Relaxed structures: Pna21 BeSiN2(010) on Pnma Ca2Sn(100)

2 cells of BeSiN2(010) on 1 of Ca2Sn(100), with [100] along [010]; the film is strained by +2.0% and +1.4% in the plane and −0.4% along its normal. The learned potential PET-MAD placed the film on the substrate, for up to three pairs of terminations. DFT then relaxed up to 6 Å on each side of the interface, with the rest of the substrate held and the rest of the film rigid, and the same atoms of each slab alone.

The interface (24 Be, 24 Ca, 48 N, 24 Si and 12 Sn atoms), relaxed in r2SCAN+rVV10:
132
Lattice="5.0405 0 0 0 9.5314 0 0 0 53.76" pbc="T T F"
Ca 1.26 7.791 7.117
Ca 1.258 3.996 7.602
Sn 3.782 5.948 8.25
Sn 1.26 1.107 8.666
Ca 3.781 9.007 9.356
Ca 3.786 3.029 10.243
Ca 1.264 6.538 10.706
Ca 1.26 0.686 11.804
Sn 1.26 3.724 12.515
Sn 3.78 8.49 12.508
Ca 3.78 5.442 13.246
Ca 3.78 1.751 14.309
Ca 1.26 7.78 14.667
Ca 1.26 4.089 15.73
Sn 1.26 1.042 16.468
Sn 3.78 5.807 16.461
Ca 3.78 8.855 17.2
Ca 3.78 3.015 18.263
Ca 1.26 6.517 18.62
Ca 1.26 0.676 19.684
Sn 1.26 3.724 20.422
Sn 3.78 8.49 20.415
Ca 3.78 5.442 21.153
Ca 3.78 1.751 22.216
Ca 1.26 7.78 22.574
Ca 1.26 4.089 23.637
Sn 1.26 1.042 24.375
Sn 3.78 5.807 24.369
Ca 3.725 8.826 25.192
Ca 3.867 3.008 26.104
Ca 1.288 6.453 26.609
Ca 1.125 0.518 27.615
Sn 1.51 3.611 28.165
Sn 3.51 8.386 28.33
Ca 3.79 5.558 29.411
Ca 3.702 1.896 29.704
Si 2.141 8.678 30.906
N 2.091 0.864 31.032
Si 1.907 3.922 30.966
N 0.341 3.176 31.13
N 2.112 5.607 31.055
N 0.574 7.957 31.105
Be 0.731 1.571 31.428
Be 0.763 6.383 31.381
N 3.021 8.043 32.342
Be 2.909 1.435 32.441
N 2.89 3.254 32.358
N 4.643 5.61 32.445
Be 2.954 6.25 32.395
Si 4.668 8.591 32.392
N 4.645 0.845 32.454
Si 4.531 3.835 32.471
Be 2.101 8.599 33.838
N 2.05 0.891 33.905
Si 0.392 1.458 33.913
N 0.335 3.229 33.887
Be 2.041 3.848 33.86
N 2.056 5.658 33.901
Si 0.406 6.236 33.9
N 0.39 8.001 33.87
N 4.56 0.882 35.294
Si 2.911 1.464 35.31
N 2.879 3.231 35.309
Be 4.583 3.839 35.312
N 4.565 5.652 35.285
Si 2.914 6.232 35.305
N 2.895 7.997 35.312
Be 4.595 8.596 35.296
N 2.087 0.847 36.714
Be 0.38 1.454 36.723
N 0.409 3.276 36.746
Si 2.062 3.843 36.729
N 2.087 5.613 36.714
Be 0.38 6.219 36.723
N 0.409 8.042 36.746
Si 2.062 8.609 36.729
N 2.931 3.274 38.135
N 2.931 8.04 38.135
N 4.611 0.847 38.167
Be 2.902 1.451 38.161
Si 4.582 3.843 38.154
N 4.611 5.612 38.167
Be 2.902 6.216 38.161
Si 4.582 8.609 38.154
N 2.048 0.889 39.61
Si 0.396 1.462 39.577
N 0.363 3.227 39.564
Be 2.076 3.836 39.586
N 2.048 5.654 39.61
Si 0.396 6.228 39.577
N 0.363 7.992 39.564
Be 2.076 8.602 39.586
N 4.571 0.889 40.985
Si 2.918 1.462 41.017
N 2.886 3.226 41.033
Be 4.596 3.838 41.009
N 4.571 5.654 40.985
Si 2.918 6.227 41.017
N 2.886 7.992 41.033
Be 4.596 8.604 41.009
N 2.087 0.847 42.427
Be 0.38 1.454 42.436
Si 2.062 3.843 42.442
N 2.087 5.613 42.427
Be 0.38 6.219 42.436
Si 2.062 8.609 42.442
N 0.412 3.273 42.455
N 0.412 8.039 42.455
Be 2.913 1.465 43.815
N 2.928 3.266 43.837
Si 4.577 3.843 43.849
Be 2.913 6.231 43.815
N 2.928 8.032 43.837
Si 4.577 8.609 43.849
N 4.616 0.849 43.87
N 4.616 5.615 43.87
N 2.013 0.866 45.349
Si 0.387 1.46 45.315
N 0.345 3.225 45.289
N 2.013 5.632 45.349
Si 0.387 6.225 45.315
N 0.345 7.991 45.289
Be 2.031 3.838 45.392
Be 2.031 8.604 45.392
Si 3.062 1.62 46.468
Be 4.35 3.944 46.484
Si 3.062 6.385 46.468
Be 4.35 8.71 46.484
N 4.515 0.802 46.629
N 4.515 5.567 46.629
N 2.918 3.226 46.694
N 2.918 7.992 46.694

The strained slab of Pna21 BeSiN2(010) alone (24 Be, 48 N and 24 Si atoms), relaxed in r2SCAN+rVV10:
96
Lattice="5.0405 0 0 0 9.5314 0 0 0 28.8" pbc="T T F"
N 2.005 0.862 6.569
N 0.412 3.208 6.627
N 2.005 5.628 6.569
N 0.412 7.973 6.627
Be 0.566 1.578 6.766
Si 1.871 4.019 6.779
Be 0.566 6.343 6.766
Si 1.871 8.785 6.779
Be 2.896 1.474 7.866
N 2.912 3.266 7.914
Si 4.541 3.861 7.944
Be 2.896 6.24 7.866
N 2.912 8.032 7.914
Si 4.541 8.627 7.944
N 4.57 0.865 7.976
N 4.571 5.63 7.976
N 1.992 0.902 9.431
Si 0.342 1.481 9.412
N 0.307 3.254 9.397
Be 2.003 3.866 9.442
N 1.992 5.668 9.431
Si 0.342 6.246 9.412
N 0.307 8.02 9.396
Be 2.003 8.632 9.442
N 4.508 0.909 10.812
Si 2.857 1.479 10.828
N 2.833 3.249 10.845
Be 4.536 3.86 10.827
N 4.508 5.674 10.812
Si 2.857 6.245 10.828
N 2.833 8.015 10.845
Be 4.536 8.625 10.827
N 2.032 0.868 12.241
N 2.032 5.634 12.241
Be 0.325 1.474 12.251
N 0.353 3.297 12.273
Si 2.006 3.864 12.256
Be 0.325 6.24 12.251
N 0.353 8.062 12.273
Si 2.006 8.63 12.256
N 4.555 0.867 13.694
Be 2.847 1.472 13.688
N 2.876 3.295 13.663
Si 4.527 3.864 13.682
N 4.555 5.633 13.694
Be 2.847 6.237 13.688
N 2.876 8.06 13.663
Si 4.527 8.629 13.682
N 1.992 0.91 15.137
Si 0.341 1.483 15.105
N 0.308 3.248 15.091
Be 2.021 3.857 15.113
N 1.992 5.675 15.137
Si 0.341 6.249 15.105
N 0.308 8.013 15.091
Be 2.021 8.623 15.113
N 4.516 0.91 16.513
Si 2.862 1.482 16.545
Be 4.541 3.859 16.536
N 4.516 5.675 16.513
Si 2.862 6.248 16.545
Be 4.541 8.625 16.536
N 2.83 3.247 16.561
N 2.83 8.013 16.561
N 2.032 0.868 17.955
Be 0.325 1.474 17.964
N 0.356 3.294 17.982
Si 2.006 3.864 17.969
N 2.032 5.634 17.955
Be 0.325 6.24 17.964
N 0.356 8.059 17.982
Si 2.006 8.63 17.969
Be 2.858 1.486 19.343
Be 2.858 6.252 19.343
N 4.561 0.87 19.397
N 2.872 3.287 19.365
Si 4.522 3.864 19.377
N 4.561 5.636 19.397
N 2.872 8.053 19.365
Si 4.522 8.63 19.377
Si 0.331 1.48 20.842
N 0.29 3.246 20.816
Si 0.331 6.246 20.842
N 0.29 8.012 20.816
N 1.958 0.887 20.876
Be 1.975 3.859 20.92
N 1.958 5.652 20.876
Be 1.975 8.625 20.92
Si 3.007 1.64 21.996
Be 4.294 3.965 22.012
Si 3.007 6.406 21.996
Be 4.294 8.731 22.012
N 4.46 0.822 22.157
N 2.862 3.247 22.221
N 4.46 5.588 22.157
N 2.862 8.012 22.221

The interface (24 Be, 24 Ca, 48 N, 24 Si and 12 Sn atoms), relaxed in r2SCAN+rVV10:
132
Lattice="5.0405 0 0 0 9.5314 0 0 0 53.76" pbc="T T F"
Ca 1.26 7.791 7.233
Ca 1.258 3.996 7.718
Sn 3.782 5.948 8.366
Sn 1.26 1.107 8.782
Ca 3.781 9.007 9.473
Ca 3.786 3.029 10.359
Ca 1.264 6.538 10.822
Ca 1.26 0.686 11.92
Sn 1.26 3.724 12.631
Sn 3.78 8.49 12.624
Ca 3.78 5.442 13.362
Ca 3.78 1.751 14.425
Ca 1.26 7.78 14.783
Ca 1.26 4.089 15.846
Sn 1.26 1.042 16.584
Sn 3.78 5.807 16.578
Ca 3.78 8.855 17.316
Ca 3.78 3.015 18.379
Ca 1.26 6.517 18.737
Ca 1.26 0.676 19.8
Sn 1.26 3.724 20.538
Sn 3.78 8.49 20.531
Ca 3.78 5.442 21.269
Ca 3.78 1.751 22.332
Ca 1.26 7.78 22.69
Ca 1.26 4.089 23.753
Sn 1.26 1.042 24.492
Sn 3.78 5.807 24.485
Ca 3.841 8.845 25.332
Ca 3.684 2.857 26.083
Ca 1.308 6.472 26.605
Sn 1.065 3.488 28.022
Ca 1.396 0.293 28.361
Sn 4.043 8.252 28.376
Ca 3.955 5.373 29.255
Ca 3.661 2.192 29.654
Si 0.459 8.157 30.818
Si 0.761 3.49 30.888
N 2.015 8.879 30.922
N 0.549 1.722 31.018
N 2.361 4.117 30.959
N 0.512 6.401 31.001
Be 1.919 0.854 31.319
Be 2.001 5.699 31.268
Be 2.965 8.249 32.237
N 3.049 1.645 32.35
Be 3.114 3.518 32.348
N 4.805 4.072 32.316
N 4.642 8.809 32.275
Si 4.699 1.033 32.358
Si 4.704 5.832 32.382
N 3.038 6.418 32.384
Si 2.18 1.067 33.811
N 0.524 1.626 33.777
Be 0.537 3.457 33.766
N 2.241 4.078 33.814
Si 2.181 5.846 33.821
N 0.524 6.413 33.797
Be 0.489 8.227 33.752
N 2.192 8.841 33.804
Be 4.722 1.072 35.22
N 3.023 1.693 35.195
Si 3.057 3.462 35.214
N 4.708 4.03 35.231
Be 4.721 5.851 35.226
N 3.02 6.461 35.208
Si 3.039 8.23 35.199
N 4.691 8.797 35.229
Be 2.204 1.082 36.636
Si 0.525 3.459 36.645
N 2.178 4.032 36.613
Be 2.204 5.848 36.636
Si 0.525 8.225 36.645
N 2.178 8.798 36.613
N 0.493 1.695 36.661
N 0.493 6.46 36.661
Si 4.709 1.078 38.069
N 3.056 1.645 38.086
Be 3.028 3.467 38.064
N 4.735 4.074 38.054
Si 4.709 5.843 38.069
N 3.056 6.411 38.086
Be 3.028 8.233 38.064
N 4.735 8.839 38.054
Si 2.189 1.078 39.495
N 0.538 1.647 39.476
Be 0.509 3.47 39.501
N 2.218 4.074 39.507
Si 2.189 5.844 39.495
N 0.538 6.413 39.476
Be 0.509 8.236 39.501
N 2.218 8.84 39.507
Be 4.724 1.085 40.926
N 3.011 1.694 40.904
Si 3.044 3.459 40.918
Be 4.724 5.851 40.926
N 3.011 6.46 40.904
Si 3.044 8.224 40.918
N 4.695 4.032 40.95
N 4.695 8.798 40.95
Be 2.204 1.082 42.349
N 2.178 4.032 42.326
Be 2.204 5.848 42.349
N 2.178 8.798 42.326
N 0.497 1.696 42.371
Si 0.525 3.459 42.358
N 0.497 6.462 42.371
Si 0.525 8.225 42.358
Be 3.036 3.463 43.725
Be 3.036 8.229 43.725
Si 4.708 1.078 43.768
N 3.047 1.642 43.786
N 4.735 4.08 43.751
Si 4.708 5.844 43.768
N 3.047 6.408 43.786
N 4.735 8.846 43.751
Si 2.183 1.089 45.231
N 0.539 1.658 45.198
Si 2.183 5.854 45.231
N 0.539 6.423 45.198
Be 0.55 3.486 45.291
N 2.198 4.089 45.25
Be 0.55 8.251 45.291
N 2.198 8.854 45.25
Be 4.578 0.953 46.412
Si 3.3 3.378 46.356
Be 4.578 5.719 46.412
Si 3.3 8.144 46.356
N 3.1 1.734 46.542
N 3.1 6.5 46.542
N 4.717 4.144 46.607
N 4.717 8.909 46.607

The strained slab of Pna21 BeSiN2(010) alone (24 Be, 48 N and 24 Si atoms), relaxed in r2SCAN+rVV10:
96
Lattice="5.0405 0 0 0 9.5314 0 0 0 28.8" pbc="T T F"
N 0.667 1.747 6.631
N 2.284 4.154 6.562
N 0.667 6.513 6.631
N 2.284 8.92 6.562
Be 2.154 0.967 6.749
Be 2.154 5.733 6.749
Si 0.865 3.392 6.808
Si 0.865 8.158 6.807
Si 4.793 1.103 7.942
Be 3.157 3.495 7.886
N 4.804 4.1 7.924
Si 4.793 5.869 7.942
Be 3.157 8.261 7.886
N 4.804 8.866 7.924
N 3.148 1.674 7.981
N 3.148 6.44 7.981
Si 2.278 1.09 9.408
N 0.617 1.656 9.392
Be 0.608 3.476 9.439
N 2.304 4.089 9.425
Si 2.278 5.856 9.408
N 0.617 6.422 9.392
Be 0.608 8.242 9.439
N 2.303 8.855 9.425
Be 4.809 1.098 10.83
N 3.108 1.706 10.812
Si 3.132 3.473 10.822
N 4.786 4.046 10.849
Be 4.809 5.864 10.83
N 3.108 6.472 10.812
Si 3.132 8.239 10.822
N 4.786 8.811 10.849
N 2.267 4.045 12.228
N 2.267 8.811 12.228
Be 2.292 1.095 12.252
N 0.581 1.708 12.277
Si 0.614 3.472 12.26
Be 2.292 5.861 12.252
N 0.581 6.473 12.277
Si 0.614 8.238 12.26
Si 4.798 1.091 13.685
N 3.145 1.658 13.702
Be 3.116 3.48 13.679
N 4.823 4.087 13.67
Si 4.798 5.856 13.685
N 3.145 6.424 13.702
Be 3.116 8.246 13.679
N 4.823 8.852 13.67
Si 2.278 1.091 15.111
N 0.626 1.66 15.092
Be 0.598 3.483 15.117
N 2.306 4.087 15.123
Si 2.278 5.857 15.111
N 0.626 6.426 15.092
Be 0.598 8.249 15.117
N 2.306 8.853 15.123
Be 4.812 1.098 16.542
N 3.099 1.707 16.52
Si 3.132 3.472 16.534
Be 4.812 5.864 16.542
N 3.099 6.473 16.52
Si 3.132 8.237 16.534
N 4.784 4.045 16.566
N 4.784 8.811 16.566
N 2.267 4.045 17.942
N 2.267 8.811 17.942
Be 2.292 1.095 17.965
N 0.586 1.709 17.986
Si 0.614 3.472 17.973
Be 2.292 5.861 17.965
N 0.586 6.475 17.986
Si 0.614 8.238 17.973
Be 3.124 3.476 19.34
Be 3.124 8.242 19.34
Si 4.797 1.091 19.383
N 3.136 1.655 19.402
N 4.824 4.093 19.366
Si 4.797 5.857 19.383
N 3.136 6.421 19.402
N 4.824 8.859 19.366
Si 2.271 1.102 20.847
N 0.628 1.671 20.814
Si 2.271 5.867 20.847
N 0.628 6.436 20.814
Be 0.638 3.499 20.907
N 2.286 4.102 20.866
Be 0.638 8.264 20.907
N 2.286 8.867 20.866
Be 4.666 0.966 22.027
Si 3.389 3.391 21.972
Be 4.666 5.732 22.027
Si 3.389 8.157 21.972
N 3.188 1.747 22.158
N 4.805 4.157 22.222
N 3.188 6.513 22.158
N 4.805 8.922 22.222
